Relaxed surfaces of Zr5Se8 (C2/m)

Miller indices refer to the conventional cell with roughly a = 12.6 Å, b = 7.5 Å, c = 9.0 Å, beta = 133.8°. A slab's termination, or an adsorbate's site, needn't be the most stable one. Unless it was free, the lattice is the bulk crystal's, which may come from another functional.

A (11-1) slab (16 Se and 10 Zr atoms), relaxed in r2SCAN:
26
Lattice="7.424 0 0 -1.8813 7.3259 0 0 0 24.2476" pbc="T T F"
Se -0.353 5.838 7.373
Se 0.52 2.082 7.46
Se 3.211 6.65 7.933
Zr 2.812 0.795 8.035
Se 4.103 3.103 7.989
Zr 1.762 4.345 8.143
Zr -1.833 7.319 9.102
Se 2.331 0.617 10.56
Se 1.39 4.275 10.619
Zr 2.882 6.568 10.742
Zr 3.8 2.993 10.752
Se 6.142 1.611 10.872
Se 5.258 5.253 10.865
Se 3.266 2.79 13.375
Se 2.269 6.474 13.383
Zr 5.608 1.409 13.495
Zr 4.645 5.159 13.506
Se 0.594 0.127 13.628
Se -0.347 3.784 13.688
Zr 1.936 4.408 15.145
Zr 0.222 0.056 16.105
Zr -0.827 3.606 16.213
Se 5.305 1.298 16.259
Se 4.316 5.077 16.315
Se 1.464 2.319 16.788
Se 0.456 5.89 16.874

A (20-1) slab (32 Se and 20 Zr atoms), relaxed in r2SCAN:
52
Lattice="7.5636 0 0 -0.0247 13.1148 0 0 0 27.7692" pbc="T T F"
Zr 7.556 0.013 7.957
Se 0.039 2.341 8.981
Se 1.996 12.003 9.006
Se 3.809 2.213 9.077
Se 1.916 5.49 9.128
Se 5.685 5.476 9.053
Se 3.806 8.737 9.081
Se 0.021 8.757 9.063
Se 5.59 11.982 9.107
Zr 3.843 6.561 10.638
Zr 7.536 6.565 10.628
Zr 0.123 0.094 10.744
Zr 3.745 0.143 10.738
Zr 1.945 3.287 10.687
Zr 5.659 3.33 10.714
Zr 5.703 9.695 10.693
Zr 1.908 9.784 10.7
Se 5.691 1.105 12.338
Se 1.974 1.179 12.349
Se 0.062 4.413 12.324
Se 1.91 7.62 12.318
Se 5.693 7.629 12.293
Se -0.01 10.941 12.296
Se 3.827 10.965 12.274
Se 3.783 4.431 12.353
Zr 5.715 3.332 13.901
Zr 1.925 9.841 13.868
Se 3.857 8.743 15.416
Se 0.014 8.761 15.446
Se 5.666 11.994 15.421
Se 1.949 12.068 15.432
Se 0.087 2.232 15.474
Se 3.813 2.208 15.495
Se 1.947 5.544 15.477
Se 5.73 5.553 15.451
Zr 3.894 13.03 17.031
Zr 7.517 13.079 17.025
Zr 5.732 3.39 17.07
Zr 1.937 3.478 17.076
Zr 0.104 6.608 17.141
Zr 3.797 6.612 17.131
Zr 1.981 9.843 17.055
Zr 5.695 9.886 17.082
Se 5.724 7.683 18.642
Se 2.05 1.191 18.663
Se 0.055 4.416 18.706
Se 3.834 4.436 18.688
Se 1.955 7.697 18.716
Se 3.831 10.96 18.692
Se 5.644 1.17 18.763
Se 0.038 10.832 18.788
Zr 0.108 0.045 19.812

A (401) slab (48 Se and 30 Zr atoms), relaxed in r2SCAN with the first 26 atoms held:
78
Lattice="7.576 0 0 3.788 23.1031 0 0 0 25.0021" pbc="T T F"
Se 3.788 2.509 11.118
Se 7.576 2.557 11.121
Zr 1.989 4.461 11.128
Zr 5.587 4.461 11.128
Se 3.788 6.413 11.138
Se 7.576 6.364 11.136
Zr 0 0 12.033
Se 1.921 9.563 12.027
Se 5.655 9.563 12.027
Zr 3.788 11.595 11.992
Se 5.709 13.54 12.039
Se 9.443 13.54 12.039
Zr 7.576 11.508 12.075
Se 3.788 16.739 12.93
Se 7.576 16.691 12.928
Zr 5.777 18.642 12.938
Zr 9.375 18.642 12.938
Se 3.788 20.546 12.945
Se 7.576 20.594 12.948
Se 1.921 0.642 13.837
Se 5.655 0.642 13.837
Zr 3.788 2.674 13.801
Se 1.867 4.619 13.848
Se 5.709 4.619 13.848
Zr 3.788 14.182 13.842
Zr 7.576 2.587 13.884
Se 3.788 0.11 6.438
Se 7.576 0.64 7.087
Se 7.576 19.903 7.546
Se 3.788 20.08 7.481
Zr 5.603 22.027 7.61
Zr 9.548 22.027 7.61
Se 1.855 8.211 8.267
Se 5.721 8.211 8.267
Se 1.945 4.449 8.36
Se 5.631 4.449 8.36
Se 7.576 14.949 8.415
Zr 7.576 6.269 8.569
Zr 3.788 6.364 8.632
Zr 7.576 17.598 8.784
Se 3.788 15.139 8.879
Se 3.788 11.461 9.234
Se 7.576 11.52 9.225
Zr 5.571 13.377 9.475
Zr 9.581 13.377 9.475
Zr 7.576 8.947 10.113
Se 5.588 18.249 10.243
Se 9.564 18.249 10.243
Se 5.72 22.299 10.192
Se 9.432 22.299 10.192
Zr 3.788 20.278 10.266
Zr 7.576 20.169 10.408
Se 7.576 7.797 14.543
Se 3.788 7.808 14.603
Zr 1.816 9.836 14.672
Zr 5.76 9.836 14.672
Se 3.788 11.668 14.805
Se 7.576 11.758 14.755
Zr 7.576 16.838 15.41
Zr 3.788 16.812 15.483
Zr 7.576 20.301 15.463
Zr 3.788 5.243 15.717
Se 5.656 14.933 15.711
Se 9.496 14.933 15.711
Se 5.612 18.719 15.819
Se 9.54 18.719 15.819
Zr 1.764 0.839 16.388
Zr 5.812 0.839 16.388
Se 3.788 2.679 16.641
Se 7.576 2.77 16.645
Se 3.788 22.147 16.943
Zr 7.576 7.809 17.054
Zr 3.788 7.934 17.176
Se 7.576 22.262 17.229
Se 1.826 9.725 17.437
Se 5.75 9.725 17.437
Se 1.934 6 17.543
Se 5.642 6 17.543

A (100) slab (24 Se and 15 Zr atoms), relaxed in r2SCAN with the first 13 atoms held:
39
Lattice="7.576 0 0 0 9.1029 0 0 0 27.2778" pbc="T T F"
Se 1.867 4.937 12.092
Se 5.709 4.937 12.092
Zr 3.788 6.834 12.524
Zr 0 6.935 12.46
Se 1.921 8.832 12.893
Se 5.655 8.832 12.893
Se 3.788 2.64 14.391
Se 0 2.687 14.403
Zr 0 0 14.788
Zr 1.989 4.551 14.788
Zr 5.587 4.551 14.788
Se 0 6.416 15.174
Se 3.788 6.462 15.186
Se 1.824 0.676 7.545
Se 5.752 0.676 7.545
Zr 3.788 2.376 8.156
Se 1.936 4.348 8.198
Se 5.64 4.348 8.198
Zr 0 2.493 8.297
Se 0 7.267 9.783
Se 3.788 7.354 9.779
Zr 1.811 0.049 10.211
Zr 5.765 0.049 10.211
Zr 3.788 4.669 10.154
Se 3.788 1.979 10.717
Se 0 2.001 10.771
Se 1.948 0.258 16.663
Se 5.628 0.258 16.663
Zr 0 2.196 17.115
Zr 3.788 2.32 17.064
Se 1.826 4.226 17.518
Se 5.75 4.226 17.518
Zr 3.788 4.441 19.159
Zr 1.812 9.011 19.204
Zr 5.764 9.011 19.204
Se 0 7.185 19.324
Se 0 1.737 19.843
Se 3.788 7.172 19.759
Se 3.788 1.837 19.857

A (20-1) slab (16 Se and 10 Zr atoms), relaxed in r2SCAN with the first 13 atoms held:
26
Lattice="7.5636 0 0 -3.7695 6.5574 0 0 0 26.2285" pbc="T T F"
Zr 7.488 0.044 10.679
Zr 3.804 0.097 10.692
Zr 5.606 3.211 10.692
Zr 1.923 3.264 10.705
Se 1.868 1.076 12.344
Se 5.643 1.112 12.316
Se -0.045 4.403 12.275
Se 3.792 4.402 12.344
Zr 1.847 3.308 13.885
Se -0.099 2.214 15.425
Se 1.825 5.54 15.425
Se 3.739 2.213 15.495
Se -1.949 5.504 15.453
Zr -3.767 6.556 7.904
Se 3.76 2.201 9.031
Se -0.026 2.309 8.969
Se -1.802 5.419 9.021
Se 1.779 5.429 8.969
Zr 3.656 0.007 17.118
Zr 7.54 0.014 17.094
Zr 1.814 3.327 17.074
Zr 5.61 3.384 17.118
Se 5.604 1.134 18.584
Se 1.811 1.136 18.673
Se -0.066 4.414 18.688
Se 3.712 4.421 18.673
